Relaxed structures: Sr2AsCl

Biaxial strain was applied to Sr2AsCl in the (0001) plane. Positive strain is tensile. Indices refer to the conventional cell of the ordered crystal (R-3m). On the cubic axes of the simpler crystal in which Cl and As aren't told apart, (0001) is of the type {111}. The atoms and the rest of the lattice relaxed, so that the only stress is the imposed one.

Sr2AsCl (R-3m), relaxed in LDA (VASP):
{"group": "R-3m", "cell": {"a": 4.411, "c": 20.482}, "sites": [["As", "3a", 0, 0, 0], ["Cl", "3b", 0, 0, 0.5], ["Sr", "6c", 0, 0, 0.2565]]}

Sr2AsCl (R-3m), relaxed in vdW-DF2 (VASP):
{"group": "R-3m", "cell": {"a": 4.598, "c": 21.662}, "sites": [["As", "3a", 0, 0, 0], ["Cl", "3b", 0, 0, 0.5], ["Sr", "6c", 0, 0, 0.2586]]}

Sr2AsCl (R-3m), relaxed in PBEsol+D3 (SIESTA):
{"group": "R-3m", "cell": {"a": 4.459, "c": 20.594}, "sites": [["As", "3a", 0, 0, 0], ["Cl", "3b", 0, 0, 0.5], ["Sr", "6c", 0, 0, 0.257]]}

Sr2AsCl (R-3m), +1% biaxial strain in the (0001) plane, relaxed in r2SCAN (our DFT code):
{"group": "R-3m", "cell": {"a": 4.558, "c": 21.094}, "sites": [["As", "3a", 0, 0, 0], ["Cl", "3b", 0, 0, 0.5], ["Sr", "6c", 0, 0, 0.2588]]}

Sr2AsCl (R-3m), +1% biaxial strain in the (0001) plane, relaxed in PBEsol (our DFT code):
{"group": "R-3m", "cell": {"a": 4.502, "c": 20.783}, "sites": [["As", "3a", 0, 0, 0], ["Cl", "3b", 0, 0, 0.5], ["Sr", "6c", 0, 0, 0.2579]]}

Sr2AsCl (R-3m), +1% biaxial strain in the (0001) plane, relaxed in LDA (VASP):
{"group": "R-3m", "cell": {"a": 4.454, "c": 20.256}, "sites": [["As", "3a", 0, 0, 0], ["Cl", "3b", 0, 0, 0.5], ["Sr", "6c", 0, 0, 0.2564]]}

Sr2AsCl (R-3m), +1% biaxial strain in the (0001) plane, relaxed in vdW-DF2 (VASP):
{"group": "R-3m", "cell": {"a": 4.644, "c": 21.463}, "sites": [["As", "3a", 0, 0, 0], ["Cl", "3b", 0, 0, 0.5], ["Sr", "6c", 0, 0, 0.2586]]}

Sr2AsCl (R-3m), +1% biaxial strain in the (0001) plane, relaxed in r2SCAN+rVV10 (our DFT code):
{"group": "R-3m", "cell": {"a": 4.539, "c": 20.792}, "sites": [["As", "3a", 0, 0, 0], ["Cl", "3b", 0, 0, 0.5], ["Sr", "6c", 0, 0, 0.2578]]}

Sr2AsCl (R-3m), +1% biaxial strain in the (0001) plane, relaxed in PBEsol+D3 (SIESTA):
{"group": "R-3m", "cell": {"a": 4.503, "c": 20.339}, "sites": [["As", "3a", 0, 0, 0], ["Cl", "3b", 0, 0, 0.5], ["Sr", "6c", 0, 0, 0.2568]]}

Sr2AsCl (R-3m), +2% biaxial strain in the (0001) plane, relaxed in r2SCAN (our DFT code):
{"group": "R-3m", "cell": {"a": 4.603, "c": 20.889}, "sites": [["As", "3a", 0, 0, 0], ["Cl", "3b", 0, 0, 0.5], ["Sr", "6c", 0, 0, 0.2587]]}

Sr2AsCl (R-3m), +2% biaxial strain in the (0001) plane, relaxed in PBEsol (our DFT code):
{"group": "R-3m", "cell": {"a": 4.546, "c": 20.562}, "sites": [["As", "3a", 0, 0, 0], ["Cl", "3b", 0, 0, 0.5], ["Sr", "6c", 0, 0, 0.2579]]}

Sr2AsCl (R-3m), +2% biaxial strain in the (0001) plane, relaxed in LDA (VASP):
{"group": "R-3m", "cell": {"a": 4.498, "c": 20.008}, "sites": [["As", "3a", 0, 0, 0], ["Cl", "3b", 0, 0, 0.5], ["Sr", "6c", 0, 0, 0.2562]]}

Sr2AsCl (R-3m), +2% biaxial strain in the (0001) plane, relaxed in vdW-DF2 (VASP):
{"group": "R-3m", "cell": {"a": 4.69, "c": 21.256}, "sites": [["As", "3a", 0, 0, 0], ["Cl", "3b", 0, 0, 0.5], ["Sr", "6c", 0, 0, 0.2586]]}

Sr2AsCl (R-3m), +2% biaxial strain in the (0001) plane, relaxed in r2SCAN+rVV10 (our DFT code):
{"group": "R-3m", "cell": {"a": 4.584, "c": 20.565}, "sites": [["As", "3a", 0, 0, 0], ["Cl", "3b", 0, 0, 0.5], ["Sr", "6c", 0, 0, 0.2577]]}

Sr2AsCl (R-3m), +2% biaxial strain in the (0001) plane, relaxed in PBEsol+D3 (SIESTA):
{"group": "R-3m", "cell": {"a": 4.548, "c": 20.05}, "sites": [["As", "3a", 0, 0, 0], ["Cl", "3b", 0, 0, 0.5], ["Sr", "6c", 0, 0, 0.2566]]}

Sr2AsCl (R-3m), +3% biaxial strain in the (0001) plane, relaxed in r2SCAN (our DFT code):
{"group": "R-3m", "cell": {"a": 4.648, "c": 20.673}, "sites": [["As", "3a", 0, 0, 0], ["Cl", "3b", 0, 0, 0.5], ["Sr", "6c", 0, 0, 0.2587]]}

Sr2AsCl (R-3m), +3% biaxial strain in the (0001) plane, relaxed in PBEsol (our DFT code):
{"group": "R-3m", "cell": {"a": 4.591, "c": 20.328}, "sites": [["As", "3a", 0, 0, 0], ["Cl", "3b", 0, 0, 0.5], ["Sr", "6c", 0, 0, 0.2577]]}

Sr2AsCl (R-3m), +3% biaxial strain in the (0001) plane, relaxed in LDA (VASP):
{"group": "R-3m", "cell": {"a": 4.542, "c": 19.744}, "sites": [["As", "3a", 0, 0, 0], ["Cl", "3b", 0, 0, 0.5], ["Sr", "6c", 0, 0, 0.256]]}

Sr2AsCl (R-3m), +3% biaxial strain in the (0001) plane, relaxed in vdW-DF2 (VASP):
{"group": "R-3m", "cell": {"a": 4.736, "c": 21.04}, "sites": [["As", "3a", 0, 0, 0], ["Cl", "3b", 0, 0, 0.5], ["Sr", "6c", 0, 0, 0.2585]]}

Sr2AsCl (R-3m), +3% biaxial strain in the (0001) plane, relaxed in r2SCAN+rVV10 (our DFT code):
{"group": "R-3m", "cell": {"a": 4.629, "c": 20.325}, "sites": [["As", "3a", 0, 0, 0], ["Cl", "3b", 0, 0, 0.5], ["Sr", "6c", 0, 0, 0.2576]]}

Sr2AsCl (R-3m), +3% biaxial strain in the (0001) plane, relaxed in PBEsol+D3 (SIESTA):
{"group": "R-3m", "cell": {"a": 4.592, "c": 19.737}, "sites": [["As", "3a", 0, 0, 0], ["Cl", "3b", 0, 0, 0.5], ["Sr", "6c", 0, 0, 0.2562]]}

Sr2AsCl (R-3m), +3% biaxial strain in the (0001) plane, other dimensions held, relaxed in r2SCAN (our DFT code):
{"group": "R-3m", "cell": {"a": 4.648, "c": 21.291}, "sites": [["As", "3a", 0, 0, 0], ["Cl", "3b", 0, 0, 0.5], ["Sr", "6c", 0, 0, 0.2599]]}

Sr2AsCl (R-3m), +3% biaxial strain in the (0001) plane, other dimensions held, relaxed in PBEsol (our DFT code):
{"group": "R-3m", "cell": {"a": 4.591, "c": 20.993}, "sites": [["As", "3a", 0, 0, 0], ["Cl", "3b", 0, 0, 0.5], ["Sr", "6c", 0, 0, 0.2591]]}

Sr2AsCl (R-3m), +3% biaxial strain in the (0001) plane, other dimensions held, relaxed in LDA (VASP):
{"group": "R-3m", "cell": {"a": 4.542, "c": 20.492}, "sites": [["As", "3a", 0, 0, 0], ["Cl", "3b", 0, 0, 0.5], ["Sr", "6c", 0, 0, 0.2576]]}

Sr2AsCl (R-3m), +3% biaxial strain in the (0001) plane, other dimensions held, relaxed in vdW-DF2 (VASP):
{"group": "R-3m", "cell": {"a": 4.736, "c": 21.663}, "sites": [["As", "3a", 0, 0, 0], ["Cl", "3b", 0, 0, 0.5], ["Sr", "6c", 0, 0, 0.2596]]}

Sr2AsCl (R-3m), +3% biaxial strain in the (0001) plane, other dimensions held, relaxed in r2SCAN+rVV10 (our DFT code):
{"group": "R-3m", "cell": {"a": 4.629, "c": 21.007}, "sites": [["As", "3a", 0, 0, 0], ["Cl", "3b", 0, 0, 0.5], ["Sr", "6c", 0, 0, 0.259]]}

Sr2AsCl (R-3m), +3% biaxial strain in the (0001) plane, other dimensions held, relaxed in PBEsol+D3 (SIESTA):
{"group": "R-3m", "cell": {"a": 4.592, "c": 20.608}, "sites": [["As", "3a", 0, 0, 0], ["Cl", "3b", 0, 0, 0.5], ["Sr", "6c", 0, 0, 0.2581]]}
